Relaxed point defects in Bi2Te2O7 (C2/m)

Each is one defect in a periodic cell, named by the atoms that it adds and removes. Nearby atoms may have rearranged, and its site needn't be the most stable one. Unless it was free, the lattice is the bulk crystal's, which may come from another functional.

One interstitial H atom (Bi12HO42Te12, atomic moments summing to 0.7 μB), loosely relaxed in r2SCAN:
67
Lattice="-0.82 7.8369 5.7953 -0.82 -7.8369 5.7953 12.242 3.9185 -0.0689" pbc="T T T"
O 6.133 1.465 1.163
O 10.322 2.521 1.213
O 7.998 3.891 1.204
O 4.003 0.005 1.31
O 2.027 2.466 1.291
Te 5.886 0.005 2.34
Te 9.893 3.919 2.412
O 7.934 -0.029 2.457
Te 1.673 3.926 2.451
Te 9.776 0 3.203
O 3.561 3.934 3.186
O 11.726 4.054 3.209
Te 1.527 0.033 3.337
Te 5.561 3.942 3.326
O 11.555 7.829 4.236
O 3.425 -0.021 4.309
O 9.439 -1.454 4.38
O 9.418 1.439 4.391
O 7.475 3.947 4.377
O 1.346 6.247 4.437
O -0.584 -3.913 4.469
O 5.375 -2.417 4.481
O 1.274 -1.428 4.529
O 1.37 1.571 4.451
O 5.364 2.426 4.462
O 5.35 5.432 4.489
O 9.454 6.353 4.472
Bi 3.266 -6.078 5.722
Bi 7.349 -2.192 5.717
Bi 3.268 -1.751 5.69
Bi 11.422 -1.746 5.713
Bi 3.322 1.787 5.73
Bi -0.78 2.153 5.671
Bi 7.36 2.199 5.729
Bi -0.783 5.684 5.672
Bi 7.36 5.702 5.749
Bi 7.344 9.963 5.7
Bi -0.804 -2.17 5.774
Bi 3.31 6.031 5.755
H 3.623 3.923 6.259
O 1.221 -2.484 7.047
O 3.114 -0.005 7.015
O 11.215 0.009 7.033
O 9.356 2.449 7.042
O -0.916 3.914 6.96
O 7.158 3.934 7.04
O 9.465 5.318 7.019
O 5.275 6.314 7.03
O 9.371 -2.441 7.056
O 5.385 -1.42 7.059
O 5.332 1.468 7.09
O 1.346 2.478 7.061
O 1.336 5.381 7.093
Te 4.952 -0.001 8.238
Te 0.914 3.915 8.221
Te 9.047 3.909 8.217
O 10.893 3.775 8.993
Te 0.678 -0.032 9.149
O 6.773 0.039 9.1
Te 8.803 -0.001 9.086
Te 4.73 3.907 9.136
O 2.695 3.912 9.15
O 6.636 3.899 10.125
O 2.564 0.022 10.165
O 8.664 1.512 10.231
O 0.413 1.415 10.349
O 4.545 2.4 10.281
